Relaxed structures from a DFT study of Ni(CO)2 adsorbed on Ni(111)

They can include metastable forms and reference structures, such as a clean host or a free molecule. Learned potentials proposed many of the starting structures, and made any amorphous part.

A slab (C2Ni65O2, net moment 37.6 μB), relaxed in rev-vdW-DF2 with the first 32 atoms held:
69
Lattice="9.8909 0 0 -4.9455 8.5658 0 0 0 22.5" pbc="T T F"
Ni 0 0 6
Ni 2.473 0 6
Ni 4.946 0 6
Ni 7.418 0 6
Ni -1.236 2.141 6
Ni 1.236 2.141 6
Ni 3.709 2.141 6
Ni 6.182 2.141 6
Ni -2.473 4.283 6
Ni 0 4.283 6
Ni 2.473 4.283 6
Ni 4.946 4.283 6
Ni -3.709 6.424 6
Ni -1.236 6.424 6
Ni 1.236 6.424 6
Ni 3.709 6.424 6
Ni 0 1.428 8.019
Ni 2.473 1.428 8.019
Ni 4.946 1.428 8.019
Ni 7.418 1.428 8.019
Ni -1.236 3.569 8.019
Ni 1.236 3.569 8.019
Ni 3.709 3.569 8.019
Ni 6.182 3.569 8.019
Ni -2.473 5.71 8.019
Ni 0 5.71 8.019
Ni 2.473 5.71 8.019
Ni 4.946 5.71 8.019
Ni -3.709 7.852 8.019
Ni -1.236 7.852 8.019
Ni 1.236 7.852 8.019
Ni 3.709 7.852 8.019
Ni 1.237 0.714 10.032
Ni 3.712 0.708 10.03
Ni 6.192 0.71 10.021
Ni 8.663 0.706 10.03
Ni 7.423 2.848 10.018
Ni 0.001 2.869 10.046
Ni 2.475 2.855 10.031
Ni 4.95 2.862 10.042
Ni -1.237 4.993 10.024
Ni 1.234 4.995 10.05
Ni 3.715 4.992 10.04
Ni 6.18 4.997 10.02
Ni -2.476 7.131 10.035
Ni 0.017 7.138 10.011
Ni 2.475 7.123 10.044
Ni 4.96 7.125 10.053
Ni 2.466 0.011 12.028
Ni 4.963 0.038 12.016
Ni -1.223 2.125 12.024
Ni 1.236 2.149 12.033
Ni 3.706 2.141 12.029
Ni 6.184 2.098 12.017
Ni 7.39 4.198 12.008
Ni 2.49 4.265 12.032
Ni 3.696 6.43 12.031
Ni -1.181 6.509 11.988
Ni -4.937 8.561 12.035
Ni 2.484 8.557 12.027
Ni -0.011 4.292 12.148
Ni 4.941 4.279 12.117
Ni -3.687 6.416 12.139
Ni 1.249 6.42 12.135
C 6.147 4.944 13.444
C -0.028 5.771 13.434
Ni -1.919 5.43 13.916
O 6.126 4.869 14.677
O -0.041 5.823 14.668

A slab (C2Ni65O2, net moment 37.5 μB), relaxed in rev-vdW-DF2 with the first 32 atoms held:
69
Lattice="9.8909 0 0 -4.9455 8.5658 0 0 0 22.5" pbc="T T F"
Ni 0 0 6
Ni 2.473 0 6
Ni 4.946 0 6
Ni 7.418 0 6
Ni -1.236 2.141 6
Ni 1.236 2.141 6
Ni 3.709 2.141 6
Ni 6.182 2.141 6
Ni -2.473 4.283 6
Ni 0 4.283 6
Ni 2.473 4.283 6
Ni 4.946 4.283 6
Ni -3.709 6.424 6
Ni -1.236 6.424 6
Ni 1.236 6.424 6
Ni 3.709 6.424 6
Ni 0 1.428 8.019
Ni 2.473 1.428 8.019
Ni 4.946 1.428 8.019
Ni 7.418 1.428 8.019
Ni -1.236 3.569 8.019
Ni 1.236 3.569 8.019
Ni 3.709 3.569 8.019
Ni 6.182 3.569 8.019
Ni -2.473 5.71 8.019
Ni 0 5.71 8.019
Ni 2.473 5.71 8.019
Ni 4.946 5.71 8.019
Ni -3.709 7.852 8.019
Ni -1.236 7.852 8.019
Ni 1.236 7.852 8.019
Ni 3.709 7.852 8.019
Ni 1.237 0.716 10.028
Ni 3.718 0.711 10.046
Ni 6.181 0.707 10.031
Ni 8.647 0.711 10.046
Ni 4.948 2.85 10.037
Ni -0.002 2.856 10.035
Ni 2.474 2.856 10.035
Ni 7.417 2.851 10.036
Ni -1.224 4.992 10.045
Ni 1.237 4.988 10.006
Ni 3.698 4.992 10.047
Ni 6.181 4.991 10.032
Ni -2.47 7.136 10.029
Ni -0.006 7.145 10.017
Ni 2.48 7.145 10.018
Ni 4.944 7.135 10.028
Ni 1.237 2.109 12.027
Ni -1.216 2.155 12.028
Ni 3.689 2.156 12.027
Ni -2.471 4.287 12.03
Ni 4.944 4.286 12.03
Ni -1.265 6.439 12.025
Ni 1.235 6.416 11.971
Ni 3.736 6.438 12.025
Ni 6.182 6.421 12.031
Ni -4.939 8.562 12.031
Ni -2.481 8.561 12.031
Ni 6.182 2.166 12.101
Ni -0.003 4.269 12.122
Ni 2.474 4.269 12.123
Ni -0.017 8.562 12.121
Ni 2.49 8.562 12.12
C 1.237 5.078 13.303
C 6.183 0.808 13.364
Ni 1.238 7.372 14.179
O 1.236 5.495 14.478
O 6.184 0.67 14.601

A slab (C2Ni65O2, net moment 37.7 μB), relaxed in rev-vdW-DF2 with the first 32 atoms held:
69
Lattice="9.8909 0 0 -4.9455 8.5658 0 0 0 22.5" pbc="T T F"
Ni 0 0 6
Ni 2.473 0 6
Ni 4.946 0 6
Ni 7.418 0 6
Ni -1.236 2.141 6
Ni 1.236 2.141 6
Ni 3.709 2.141 6
Ni 6.182 2.141 6
Ni -2.473 4.283 6
Ni 0 4.283 6
Ni 2.473 4.283 6
Ni 4.946 4.283 6
Ni -3.709 6.424 6
Ni -1.236 6.424 6
Ni 1.236 6.424 6
Ni 3.709 6.424 6
Ni 0 1.428 8.019
Ni 2.473 1.428 8.019
Ni 4.946 1.428 8.019
Ni 7.418 1.428 8.019
Ni -1.236 3.569 8.019
Ni 1.236 3.569 8.019
Ni 3.709 3.569 8.019
Ni 6.182 3.569 8.019
Ni -2.473 5.71 8.019
Ni 0 5.71 8.019
Ni 2.473 5.71 8.019
Ni 4.946 5.71 8.019
Ni -3.709 7.852 8.019
Ni -1.236 7.852 8.019
Ni 1.236 7.852 8.019
Ni 3.709 7.852 8.019
Ni 1.241 0.716 10.03
Ni 6.186 0.71 10.046
Ni 0.003 2.856 10.033
Ni 2.479 2.855 10.032
Ni 4.956 2.852 10.046
Ni 7.417 2.852 10.046
Ni -1.217 4.996 10.047
Ni 1.241 4.981 9.995
Ni 3.699 4.994 10.046
Ni 6.187 4.996 10.031
Ni -2.467 7.138 10.027
Ni -0.004 7.148 10.005
Ni 2.486 7.147 10.005
Ni 4.948 7.138 10.028
Ni 3.729 0.708 10.055
Ni 8.644 0.707 10.055
Ni 1.244 6.391 11.92
Ni 0.012 0.002 12.034
Ni 2.47 0.003 12.032
Ni 1.242 2.115 12.028
Ni -1.205 2.158 12.023
Ni 3.689 2.159 12.02
Ni -2.459 4.309 12.027
Ni 4.944 4.308 12.025
Ni -3.703 6.432 12.03
Ni -1.252 6.45 12.023
Ni 3.738 6.448 12.023
Ni 4.935 0.009 12.134
Ni 7.441 0.007 12.135
Ni 6.188 2.196 12.096
Ni 0.006 4.271 12.131
Ni 2.478 4.271 12.13
C 1.243 5.091 13.318
C 6.182 0.625 13.545
Ni 1.232 7.415 13.969
O 6.186 1.632 14.244
O 1.241 5.514 14.487

A slab (C2Ni65O2, net moment 37.5 μB), relaxed in rev-vdW-DF2 with the first 32 atoms held:
69
Lattice="9.8909 0 0 -4.9455 8.5658 0 0 0 22.5" pbc="T T F"
Ni 0 0 6
Ni 2.473 0 6
Ni 4.946 0 6
Ni 7.418 0 6
Ni -1.236 2.141 6
Ni 1.236 2.141 6
Ni 3.709 2.141 6
Ni 6.182 2.141 6
Ni -2.473 4.283 6
Ni 0 4.283 6
Ni 2.473 4.283 6
Ni 4.946 4.283 6
Ni -3.709 6.424 6
Ni -1.236 6.424 6
Ni 1.236 6.424 6
Ni 3.709 6.424 6
Ni 0 1.428 8.019
Ni 2.473 1.428 8.019
Ni 4.946 1.428 8.019
Ni 7.418 1.428 8.019
Ni -1.236 3.569 8.019
Ni 1.236 3.569 8.019
Ni 3.709 3.569 8.019
Ni 6.182 3.569 8.019
Ni -2.473 5.71 8.019
Ni 0 5.71 8.019
Ni 2.473 5.71 8.019
Ni 4.946 5.71 8.019
Ni -3.709 7.852 8.019
Ni -1.236 7.852 8.019
Ni 1.236 7.852 8.019
Ni 3.709 7.852 8.019
Ni 1.242 0.717 10.041
Ni 3.712 0.711 10.03
Ni 6.187 0.711 10.03
Ni 8.662 0.709 10.031
Ni 2.477 2.844 10.015
Ni 0.007 2.853 10.037
Ni 4.949 2.864 10.037
Ni 7.423 2.855 10.03
Ni -1.225 4.99 10.043
Ni 1.233 4.997 10.014
Ni 3.724 5 10.015
Ni 6.185 4.993 10.043
Ni -2.476 7.129 10.039
Ni 0.003 7.134 10.029
Ni 2.485 7.128 10.038
Ni 4.948 7.135 10.041
Ni 0.007 0.023 12.031
Ni 2.482 0.001 12.025
Ni 3.74 2.12 12.024
Ni 6.188 2.134 12.027
Ni 8.632 2.121 12.03
Ni -2.442 4.266 12.03
Ni 2.469 4.274 11.98
Ni -1.225 6.419 12.025
Ni 1.239 6.449 12.023
Ni 0.006 8.561 12.03
Ni 2.477 8.561 12.028
Ni 1.231 2.127 12.127
Ni -0.006 4.27 12.125
Ni 4.956 4.268 12.122
Ni -3.677 6.435 12.114
Ni 3.713 6.426 12.118
C 1.311 3.602 13.311
C 5.034 5.752 13.371
Ni 3.301 4.738 14.193
O 1.675 3.804 14.487
O 4.91 5.677 14.608

A slab (C2Ni65O2, net moment 37.8 μB), relaxed in rev-vdW-DF2 with the first 32 atoms held:
69
Lattice="9.8909 0 0 -4.9455 8.5658 0 0 0 22.5" pbc="T T F"
Ni 0 0 6
Ni 2.473 0 6
Ni 4.946 0 6
Ni 7.418 0 6
Ni -1.236 2.141 6
Ni 1.236 2.141 6
Ni 3.709 2.141 6
Ni 6.182 2.141 6
Ni -2.473 4.283 6
Ni 0 4.283 6
Ni 2.473 4.283 6
Ni 4.946 4.283 6
Ni -3.709 6.424 6
Ni -1.236 6.424 6
Ni 1.236 6.424 6
Ni 3.709 6.424 6
Ni 0 1.428 8.019
Ni 2.473 1.428 8.019
Ni 4.946 1.428 8.019
Ni 7.418 1.428 8.019
Ni -1.236 3.569 8.019
Ni 1.236 3.569 8.019
Ni 3.709 3.569 8.019
Ni 6.182 3.569 8.019
Ni -2.473 5.71 8.019
Ni 0 5.71 8.019
Ni 2.473 5.71 8.019
Ni 4.946 5.71 8.019
Ni -3.709 7.852 8.019
Ni -1.236 7.852 8.019
Ni 1.236 7.852 8.019
Ni 3.709 7.852 8.019
Ni 1.244 0.707 10.032
Ni 3.719 0.707 10.033
Ni 6.178 0.706 10.049
Ni 8.657 0.711 10.028
Ni 2.477 2.849 10.029
Ni 0.003 2.85 10.03
Ni 4.954 2.851 10.03
Ni -1.244 4.982 10.035
Ni 1.232 4.993 10.03
Ni 3.718 4.993 10.03
Ni 6.199 4.99 10.046
Ni -2.472 7.135 10.014
Ni 0.007 7.137 10.024
Ni 2.482 7.135 10.024
Ni 4.961 7.13 10.037
Ni 7.42 2.865 10.059
Ni -1.215 2.112 12.026
Ni 1.242 2.137 12.026
Ni 6.175 2.108 12.028
Ni 3.708 2.165 12.025
Ni 0.015 4.272 12.028
Ni 2.475 4.278 12.026
Ni 4.928 4.279 12.028
Ni -1.185 6.426 12.001
Ni 1.282 6.41 12.018
Ni 3.715 6.424 12.028
Ni 6.16 6.424 12.049
Ni -4.936 8.561 12.024
Ni 2.481 8.555 12.028
Ni 2.481 0.014 12.082
Ni 4.958 0.006 12.155
Ni 7.405 4.231 12.183
C -1.244 7.827 13.328
C 7.04 4.079 13.98
Ni -2.28 5.82 13.999
O -1.468 7.516 14.512
O 6.709 3.385 14.877
